Relaxed structures from a DFT study of SiHF adsorbed on Rh(211)

They can include metastable forms and reference structures, such as a clean host or a free molecule. Learned potentials proposed many of the starting structures, and made any amorphous part.

A slab (FHRh72Si), relaxed in rev-vdW-DF2 with the first 36 atoms held:
75
Lattice="10.4379 0 0 -2.0876 10.227 0 0 0 22.5" pbc="T T F"
Rh 9.394 0.852 6
Rh 7.307 2.557 6
Rh 5.219 4.261 6
Rh 3.131 5.966 6
Rh 1.044 7.67 6
Rh -1.044 9.375 6
Rh 3.479 0 6.778
Rh 1.392 1.704 6.778
Rh -0.696 3.409 6.778
Rh 7.654 5.114 6.778
Rh 5.567 6.818 6.778
Rh 3.479 8.523 6.778
Rh 5.915 0.852 7.556
Rh 3.827 2.557 7.556
Rh 1.74 4.261 7.556
Rh -0.348 5.966 7.556
Rh 8.002 7.67 7.556
Rh 5.915 9.375 7.556
Rh 0 0 8.334
Rh 8.35 1.704 8.334
Rh 6.263 3.409 8.334
Rh 4.175 5.114 8.334
Rh 2.088 6.818 8.334
Rh 0 8.523 8.334
Rh 2.436 0.852 9.112
Rh 0.348 2.557 9.112
Rh 8.698 4.261 9.112
Rh 6.611 5.966 9.112
Rh 4.523 7.67 9.112
Rh 2.436 9.375 9.112
Rh 6.959 0 9.89
Rh 4.871 1.704 9.89
Rh 2.783 3.409 9.89
Rh 0.696 5.114 9.89
Rh -1.392 6.818 9.89
Rh 6.959 8.523 9.89
Rh 9.387 0.844 10.639
Rh 7.292 2.544 10.651
Rh 5.202 4.25 10.658
Rh 3.118 5.949 10.669
Rh 1.037 7.651 10.658
Rh -1.054 9.358 10.651
Rh 1.373 1.678 11.4
Rh 9.72 3.385 11.4
Rh 7.633 5.091 11.389
Rh 5.542 6.793 11.404
Rh 3.46 8.493 11.404
Rh 1.374 10.202 11.389
Rh 5.906 0.848 12.171
Rh 3.822 2.558 12.178
Rh 1.731 4.251 12.19
Rh -0.345 5.96 12.178
Rh 8 7.661 12.171
Rh 5.934 9.398 12.152
Rh 8.344 1.703 13.023
Rh 6.245 3.402 13.03
Rh -0.003 8.504 13.03
Rh 8.35 10.221 13.023
Rh 4.193 5.09 13.141
Rh 2.059 6.831 13.139
Rh 2.415 0.777 13.688
Rh 0.307 2.507 13.691
Rh 8.629 4.226 13.688
Rh 6.634 5.958 13.702
Rh 4.623 7.791 13.72
Rh 2.423 9.396 13.702
H 3.577 6.522 14.161
Rh 6.941 0.027 14.417
Rh 4.825 1.66 14.416
Rh 2.708 3.251 14.447
Rh 0.557 5.008 14.447
Rh 9.012 6.764 14.416
Rh 6.989 8.51 14.417
Si 2.68 5.411 15.199
F 3.215 6.067 16.565

A slab (FHRh72Si), relaxed in rev-vdW-DF2 with the first 36 atoms held:
75
Lattice="10.4379 0 0 -2.0876 10.227 0 0 0 22.5" pbc="T T F"
Rh 9.394 0.852 6
Rh 7.307 2.557 6
Rh 5.219 4.261 6
Rh 3.131 5.966 6
Rh 1.044 7.67 6
Rh -1.044 9.375 6
Rh 3.479 0 6.778
Rh 1.392 1.704 6.778
Rh -0.696 3.409 6.778
Rh 7.654 5.114 6.778
Rh 5.567 6.818 6.778
Rh 3.479 8.523 6.778
Rh 5.915 0.852 7.556
Rh 3.827 2.557 7.556
Rh 1.74 4.261 7.556
Rh -0.348 5.966 7.556
Rh 8.002 7.67 7.556
Rh 5.915 9.375 7.556
Rh 0 0 8.334
Rh 8.35 1.704 8.334
Rh 6.263 3.409 8.334
Rh 4.175 5.114 8.334
Rh 2.088 6.818 8.334
Rh 0 8.523 8.334
Rh 2.436 0.852 9.112
Rh 0.348 2.557 9.112
Rh 8.698 4.261 9.112
Rh 6.611 5.966 9.112
Rh 4.523 7.67 9.112
Rh 2.436 9.375 9.112
Rh 6.959 0 9.89
Rh 4.871 1.704 9.89
Rh 2.783 3.409 9.89
Rh 0.696 5.114 9.89
Rh -1.392 6.818 9.89
Rh 6.959 8.523 9.89
Rh 3.122 5.947 10.641
Rh -1.06 9.362 10.642
Rh 9.379 0.838 10.654
Rh 7.294 2.54 10.652
Rh 5.209 4.246 10.655
Rh 1.031 7.656 10.65
Rh 1.373 1.681 11.396
Rh 9.724 3.385 11.405
Rh 7.637 5.088 11.404
Rh 5.548 6.792 11.395
Rh 3.454 8.496 11.406
Rh 1.369 10.201 11.405
Rh 5.911 0.85 12.176
Rh 3.824 2.559 12.176
Rh 1.741 4.263 12.19
Rh -0.347 5.96 12.184
Rh 8.006 7.668 12.18
Rh 5.913 9.369 12.176
Rh 8.349 1.702 13.039
Rh 6.26 3.403 13.035
Rh 4.173 5.109 13.029
Rh 8.343 10.221 13.03
Rh 2.13 6.819 13.059
Rh -0.014 8.558 13.061
Rh 2.423 0.864 13.702
Rh 0.329 2.518 13.694
Rh 8.686 4.243 13.704
Rh 6.582 5.944 13.692
Rh 4.544 7.666 13.703
Rh 2.444 9.389 13.729
Rh 4.837 1.678 14.416
Rh 2.749 3.363 14.442
Rh 8.993 6.77 14.439
Rh 6.931 8.475 14.419
Rh 4.85 10.192 14.416
Rh 0.665 5.064 14.475
Si 0.819 7.402 14.964
H 1.924 4.493 15.54
F 1.252 7.95 16.417
